Relaxed structures: In0.1875Al0.125Ga0.6875As/Al0.25Ga0.75As0.125P0.875 on GaAs(001)

Each layer is strained to the substrate's lattice, and an alloy is one quasirandom cell.

Bulk Al0.25Ga0.75As0.125P0.875, strained in its (001) plane (4 Al, 2 As, 12 Ga and 14 P atoms), relaxed in r2SCAN+rVV10:
32
Lattice="7.9917 0 0 0 7.9917 0 0 0 10.5953" pbc="T T T"
Al 7.984 0.001 0.671
Ga 3.997 4.002 0.654
Al 7.991 3.995 0.661
Ga 4.004 7.986 0.664
P 2.007 4.001 1.971
P 5.985 4.001 1.971
P 2.007 7.987 1.974
P 5.986 7.988 1.973
Ga 2.046 2.001 3.278
Ga 5.948 1.994 3.267
Ga 2.005 5.992 3.308
Ga 5.987 6 3.297
P 4.005 1.992 4.628
As 7.984 1.99 4.627
P 4.004 5.999 4.626
P 7.984 6.001 4.622
Ga 4.04 3.997 5.927
Ga 7.948 4.039 5.957
Al 7.99 7.947 5.994
Ga 4 7.989 5.958
As 2.007 4.004 7.298
P 5.987 4.003 7.296
P 2.007 7.983 7.292
P 5.986 7.984 7.293
Ga 1.999 1.954 8.641
Ga 5.991 1.995 8.61
Ga 5.982 5.996 8.62
Al 2.004 6.039 8.658
P 4.001 1.991 9.944
P 7.984 1.991 9.949
P 4.002 6 9.945
P 7.982 6.001 9.95

A superlattice of the two layers (8 Al, 27 As, 35 Ga, 5 In and 21 P atoms), relaxed in r2SCAN:
96
Lattice="7.9917 0 0 0 7.9917 0 0 0 33.331" pbc="T T T"
Ga 0.002 4.045 0.747
Ga 3.993 4.001 0.745
In 0.001 7.945 0.789
In 3.994 7.99 0.755
As 1.985 4.008 2.182
As 6.006 4.008 2.178
As 2.007 7.986 2.396
As 5.984 7.986 2.393
Ga 1.977 2.057 3.68
Ga 6.014 2.057 3.679
Ga 1.989 5.939 3.698
Ga 6.001 5.939 3.696
As 3.996 2.105 5.047
As 7.991 2.009 5.136
As 3.996 5.891 5.071
As 7.989 5.983 5.137
In 3.994 0.008 6.57
Ga 0 3.997 6.55
Ga 3.995 3.993 6.557
Al -0.001 7.99 6.572
As 1.996 3.985 7.961
As 5.996 3.993 7.96
As 6.088 0.001 8.098
As 1.899 7.991 8.101
Al 1.981 2.042 9.44
Ga 6.009 2.049 9.44
Ga 1.984 5.936 9.433
Ga 6.008 5.941 9.435
As 3.994 2.091 10.823
As 3.996 5.905 10.824
As 0.002 2.111 10.858
As 0 5.885 10.858
Ga 3.999 3.997 12.345
In 3.999 0.002 12.355
In 7.99 0.003 12.357
Ga 7.99 3.996 12.385
As 2.007 3.995 13.796
As 5.986 3.996 13.802
As 1.999 0.003 13.975
As 5.994 0.002 13.979
Ga 2 2.041 15.292
Ga 5.993 2.04 15.297
Ga 1.996 5.952 15.284
Ga 5.997 5.953 15.29
As 0.003 2.027 16.713
As 3.994 2.025 16.709
As 0.003 5.966 16.709
As 3.994 5.968 16.687
Al 0.005 0 18.091
Al 0.002 3.997 18.147
Ga 3.996 4.008 18.129
Ga 3.992 7.98 18.081
P 2.01 4.005 19.444
P 5.983 4.005 19.439
P 2.008 7.983 19.413
P 5.986 7.984 19.392
Ga 2.048 1.995 20.728
Ga 5.947 1.985 20.711
Ga 5.987 6.008 20.748
Ga 2.005 5.997 20.765
P 4.007 1.987 22.076
As 7.984 1.986 22.071
P 4.005 6.004 22.078
P 7.983 6.006 22.073
Ga 4.042 3.996 23.375
Ga 7.949 4.038 23.402
Al 7.99 7.949 23.44
Ga 4.001 7.99 23.409
P 5.989 4.003 24.745
P 2.006 7.983 24.734
P 5.988 7.985 24.733
As 2.006 4.003 24.75
Ga 1.998 1.945 26.088
Ga 5.993 1.988 26.051
Al 2.002 6.045 26.102
Ga 5.985 6.003 26.062
P 4.004 1.979 27.383
P 7.982 1.977 27.394
P 4.005 6.013 27.383
P 7.981 6.015 27.395
Al 7.979 0.001 28.738
Ga 3.998 4.001 28.656
Al 7.989 3.994 28.668
Ga 4.008 7.986 28.722
P 2.007 3.999 29.956
P 5.984 3.999 29.962
P 2.009 7.987 30.038
P 5.982 7.987 30.061
Ga 2.047 2.035 31.302
Ga 5.943 2.039 31.31
Ga 2.006 5.954 31.327
Ga 5.984 5.95 31.337
As 0.002 2.083 32.648
P 0.002 5.906 32.633
P 3.993 2.095 32.661
P 3.993 5.898 32.655
